Relaxed point defects in PtMg9Si10P20 (I-4)

Each is one defect in a periodic cell, named by the atoms that it adds and removes. Nearby atoms may have rearranged, and its site needn't be the most stable one. Unless it was free, the lattice is the bulk crystal's, which may come from another functional.

One Mg vacancy (Mg17P40Pt2Si20), relaxed in r2SCAN:
79
Lattice="0 0 10.0466 0 -12.7871 0 12.7871 -12.7871 20.0931" pbc="T T T"
Pt 0.039 -12.796 0.067
P 0.454 -8.282 1.391
Si 0.002 -6.41 2.492
P 1.778 -5.958 3.789
P 0.72 -1.711 3.768
Si 2.517 -7.737 4.937
Mg 1.258 -3.827 5.047
P 3.372 -16.036 6.331
P 1.695 -12.04 6.284
P 0.858 -8.444 6.315
Mg 0.002 -6.412 7.532
Si 3.861 -5.126 7.46
Mg 2.503 -13.996 7.642
Si 1.3 -10.259 7.594
P 4.584 -13.172 8.844
P 3.149 -9.737 8.751
P 2.051 -5.568 8.752
P 0.484 -2.044 8.956
Mg 5.126 -15.355 10.03
Si 3.872 -11.409 10.05
Mg 2.534 -7.698 10.141
Si 1.309 -3.872 10.059
P 2.053 -12.347 11.064
P 4.714 -7.119 11.312
P 3.007 -3.13 11.324
P 5.551 -10.713 11.376
Si 2.497 -14.094 12.522
Si 7.682 -16.653 12.63
Mg 6.389 -12.783 12.56
Si 5.083 -8.893 12.64
Mg 3.891 -5.16 12.679
P 3.16 -9.398 13.629
P 4.324 -13.627 13.757
P 8.45 -11.943 13.755
P 5.9 -17.107 14.02
P 6.876 -8.46 14.04
Mg 3.761 -11.462 14.984
Pt 6.412 -19.186 15.055
Si 5.06 -15.299 15.09
Mg 8.953 -14.038 15.094
Si 7.721 -10.282 15.092
P 8.47 -18.699 16.146
P 4.339 -6.899 16.095
P 6.779 -14.559 16.316
P 5.95 -10.994 16.27
P 9.456 -9.543 16.318
Mg 7.614 -16.677 17.443
Si 8.961 -20.494 17.514
Mg 5.171 -8.888 17.453
Si 6.365 -12.76 17.584
Mg 10.295 -11.543 17.705
P 10.772 -20.076 18.812
P 5.651 -17.491 18.805
P 9.626 -15.797 18.788
P 7.156 -8.1 18.806
P 8.171 -12.362 18.851
Si 6.413 -19.182 20.082
Mg 10.224 -17.927 20.061
Si 8.9 -14.1 20.068
Mg 7.672 -10.213 20.108
Si 11.528 -21.72 20.207
P 10.705 -13.271 21.149
P 12.366 -17.392 21.311
P 9.774 -22.442 21.411
P 8.105 -18.436 21.367
P 7.232 -14.84 21.403
Mg 11.545 -15.291 22.481
Si 10.308 -11.496 22.581
Mg 8.908 -20.408 22.739
P 12.206 -23.872 23.665
P 9.531 -16.153 23.841
P 11.01 -19.583 23.891
Mg 11.597 -21.816 24.993
Si 12.775 -25.518 25.062
Si 10.27 -17.861 25.103
P 11.094 -13.501 26.375
P 11.928 -17.127 26.451
Si 11.48 -15.289 27.682
P 12.32 -23.525 29.099
